Relaxed surfaces of ScPtSi (Pnma)

Miller indices refer to the conventional cell with roughly a = 6.6 Å, b = 4.1 Å, c = 7.3 Å. A slab's termination, or an adsorbate's site, needn't be the most stable one. Unless it was free, the lattice is the bulk crystal's, which may come from another functional.

A (101) slab (8 Pt, 8 Sc and 8 Si atoms), relaxed in RPBE:
24
Lattice="4.1794 0 0 0 9.939 0 0 0 22.8241" pbc="T T F"
Si 3.135 2.326 7.599
Sc 1.045 4.223 7.578
Sc 3.135 9.277 7.6
Pt 1.045 7.252 7.809
Si 3.135 6.232 8.249
Pt 1.045 1.326 8.296
Pt 3.135 4.125 9.549
Si 1.045 9.068 9.455
Si 1.045 3.083 10.308
Sc 3.135 1.094 10.404
Sc 1.045 6.08 10.447
Pt 3.135 8.162 10.42
Pt 1.045 1.777 12.404
Sc 3.135 3.859 12.377
Sc 1.045 8.845 12.42
Si 3.135 6.856 12.516
Pt 1.045 5.814 13.275
Si 3.135 0.871 13.369
Pt 3.135 8.613 14.528
Si 1.045 3.707 14.575
Pt 3.135 2.687 15.015
Sc 1.045 0.662 15.224
Sc 3.135 5.716 15.246
Si 1.045 7.613 15.226

A (101) slab with H added as an adsorbate (1 H, 16 Pt, 16 Sc and 16 Si atoms), relaxed in RPBE with the first 24 atoms held:
49
Lattice="8.3588 0 0 0 9.939 0 0 0 22.8241" pbc="T T F"
Si 3.135 2.326 6.349
Si 7.314 2.326 6.349
Sc 1.045 4.223 6.328
Sc 5.224 4.223 6.328
Sc 3.135 9.277 6.35
Sc 7.314 9.277 6.35
Pt 1.045 7.252 6.559
Pt 5.224 7.252 6.559
Pt 1.045 1.326 7.046
Pt 5.224 1.326 7.046
Si 3.135 6.232 6.999
Si 7.314 6.232 6.999
Si 1.045 9.068 8.205
Si 5.224 9.068 8.205
Pt 3.135 4.125 8.299
Pt 7.314 4.125 8.299
Si 1.045 3.083 9.058
Si 5.224 3.083 9.058
Sc 3.135 1.094 9.154
Sc 7.314 1.094 9.154
Sc 1.045 6.08 9.197
Sc 5.224 6.08 9.197
Pt 3.135 8.162 9.17
Pt 7.314 8.162 9.17
Sc 3.134 3.848 11.131
Sc 7.313 3.864 11.114
Pt 1.041 1.807 11.188
Pt 5.229 1.807 11.187
Sc 1.053 8.855 11.173
Sc 5.216 8.854 11.173
Si 3.134 6.855 11.264
Si 7.314 6.871 11.268
Pt 1.045 5.815 12.019
Pt 5.223 5.815 12.018
Si 7.314 0.833 12.128
Si 3.135 0.883 12.095
Si 1.076 3.655 13.215
Si 5.191 3.655 13.214
Pt 3.135 8.609 13.243
Pt 7.314 8.601 13.278
Pt 7.313 2.682 13.73
Sc 1.088 0.682 14.027
Sc 5.181 0.681 14.026
Pt 3.134 2.681 13.994
Sc 3.135 5.645 13.984
Sc 7.313 5.689 13.966
Si 1.053 7.606 13.964
Si 5.216 7.606 13.964
H 3.108 1.494 15.206

A (101) slab with H added as an adsorbate (1 H, 16 Pt, 16 Sc and 16 Si atoms), relaxed in RPBE with the first 24 atoms held:
49
Lattice="8.3588 0 0 0 9.939 0 0 0 22.8241" pbc="T T F"
Si 3.135 2.326 6.349
Si 7.314 2.326 6.349
Sc 1.045 4.223 6.328
Sc 5.224 4.223 6.328
Sc 3.135 9.277 6.35
Sc 7.314 9.277 6.35
Pt 1.045 7.252 6.559
Pt 5.224 7.252 6.559
Pt 1.045 1.326 7.046
Pt 5.224 1.326 7.046
Si 3.135 6.232 6.999
Si 7.314 6.232 6.999
Si 1.045 9.068 8.205
Si 5.224 9.068 8.205
Pt 3.135 4.125 8.299
Pt 7.314 4.125 8.299
Si 1.045 3.083 9.058
Si 5.224 3.083 9.058
Sc 3.135 1.094 9.154
Sc 7.314 1.094 9.154
Sc 1.045 6.08 9.197
Sc 5.224 6.08 9.197
Pt 3.135 8.162 9.17
Pt 7.314 8.162 9.17
Pt 1.045 1.681 11.074
Pt 5.224 1.777 11.15
Sc 3.083 3.875 11.161
Sc 7.366 3.875 11.161
Sc 1.045 8.811 11.164
Sc 5.224 8.838 11.164
Si 3.141 6.85 11.282
Si 7.307 6.85 11.282
Pt 1.045 5.793 12.023
Pt 5.224 5.799 12.042
Si 3.136 0.86 12.099
Si 7.313 0.86 12.099
Pt 3.149 8.627 13.261
Pt 7.299 8.627 13.261
Si 5.224 3.816 13.484
Pt 3.136 2.705 13.685
Pt 7.313 2.705 13.685
Si 1.045 3.86 13.698
Sc 1.045 0.701 13.919
Sc 5.224 0.672 13.933
Si 5.224 7.593 13.958
Si 1.045 7.675 13.96
Sc 3.039 5.771 14.093
Sc 7.409 5.771 14.093
H 1.045 4.928 14.951

A (101) slab with S added as an adsorbate (16 Pt, 1 S, 16 Sc and 16 Si atoms), relaxed in RPBE with the first 24 atoms held:
49
Lattice="8.3588 0 0 0 9.939 0 0 0 22.8241" pbc="T T F"
Si 3.135 2.326 6.349
Si 7.314 2.326 6.349
Sc 1.045 4.223 6.328
Sc 5.224 4.223 6.328
Sc 3.135 9.277 6.35
Sc 7.314 9.277 6.35
Pt 1.045 7.252 6.559
Pt 5.224 7.252 6.559
Pt 1.045 1.326 7.046
Pt 5.224 1.326 7.046
Si 3.135 6.232 6.999
Si 7.314 6.232 6.999
Si 1.045 9.068 8.205
Si 5.224 9.068 8.205
Pt 3.135 4.125 8.299
Pt 7.314 4.125 8.299
Si 1.045 3.083 9.058
Si 5.224 3.083 9.058
Sc 3.135 1.094 9.154
Sc 7.314 1.094 9.154
Sc 1.045 6.08 9.197
Sc 5.224 6.08 9.197
Pt 3.135 8.162 9.17
Pt 7.314 8.162 9.17
Sc 3.135 3.843 11.138
Sc 7.314 3.845 11.11
Pt 1.036 1.807 11.191
Pt 5.233 1.807 11.191
Si 3.135 6.837 11.249
Sc 1.045 8.868 11.174
Sc 5.224 8.868 11.174
Si 7.314 6.868 11.261
Pt 1.035 5.815 12.004
Pt 5.234 5.815 12.004
Si 3.135 0.863 12.071
Si 7.314 0.841 12.206
Si 1.056 3.639 13.152
Si 5.213 3.639 13.152
Pt 3.135 8.558 13.186
Pt 7.314 8.582 13.261
Pt 7.314 2.689 13.775
Si 1.042 7.586 13.942
Si 5.227 7.586 13.942
Pt 3.135 2.857 13.973
Sc 3.135 5.661 13.98
Sc 7.314 5.668 13.97
Sc 1.193 0.646 14.153
Sc 5.076 0.646 14.153
S 3.135 1.118 15.696

A (101) slab with S added as an adsorbate (16 Pt, 1 S, 16 Sc and 16 Si atoms), relaxed in RPBE with the first 24 atoms held:
49
Lattice="8.3588 0 0 0 9.939 0 0 0 22.8241" pbc="T T F"
Si 3.135 2.326 6.349
Si 7.314 2.326 6.349
Sc 1.045 4.223 6.328
Sc 5.224 4.223 6.328
Sc 3.135 9.277 6.35
Sc 7.314 9.277 6.35
Pt 1.045 7.252 6.559
Pt 5.224 7.252 6.559
Pt 1.045 1.326 7.046
Pt 5.224 1.326 7.046
Si 3.135 6.232 6.999
Si 7.314 6.232 6.999
Si 1.045 9.068 8.205
Si 5.224 9.068 8.205
Pt 3.135 4.125 8.299
Pt 7.314 4.125 8.299
Si 1.045 3.083 9.058
Si 5.224 3.083 9.058
Sc 3.135 1.094 9.154
Sc 7.314 1.094 9.154
Sc 1.045 6.08 9.197
Sc 5.224 6.08 9.197
Pt 3.135 8.162 9.17
Pt 7.314 8.162 9.17
Sc 3.15 3.876 11.126
Sc 7.299 3.875 11.126
Pt 1.045 1.807 11.155
Pt 5.224 1.772 11.164
Sc 1.045 8.847 11.165
Sc 5.224 8.837 11.152
Si 3.141 6.843 11.275
Si 7.307 6.843 11.275
Si 3.131 0.842 12.11
Si 7.318 0.842 12.111
Pt 5.224 5.808 12.055
Pt 1.045 5.879 12.075
Si 1.045 3.643 13.153
Pt 3.139 8.592 13.276
Pt 7.31 8.592 13.276
Si 5.224 3.742 13.38
Pt 3.154 2.668 13.742
Pt 7.294 2.669 13.744
Si 5.224 7.552 13.936
Sc 5.224 0.612 13.967
Sc 1.045 0.733 13.987
Si 1.045 7.73 14.031
Sc 3.022 5.665 14.151
Sc 7.427 5.665 14.151
S 1.045 6.293 15.745
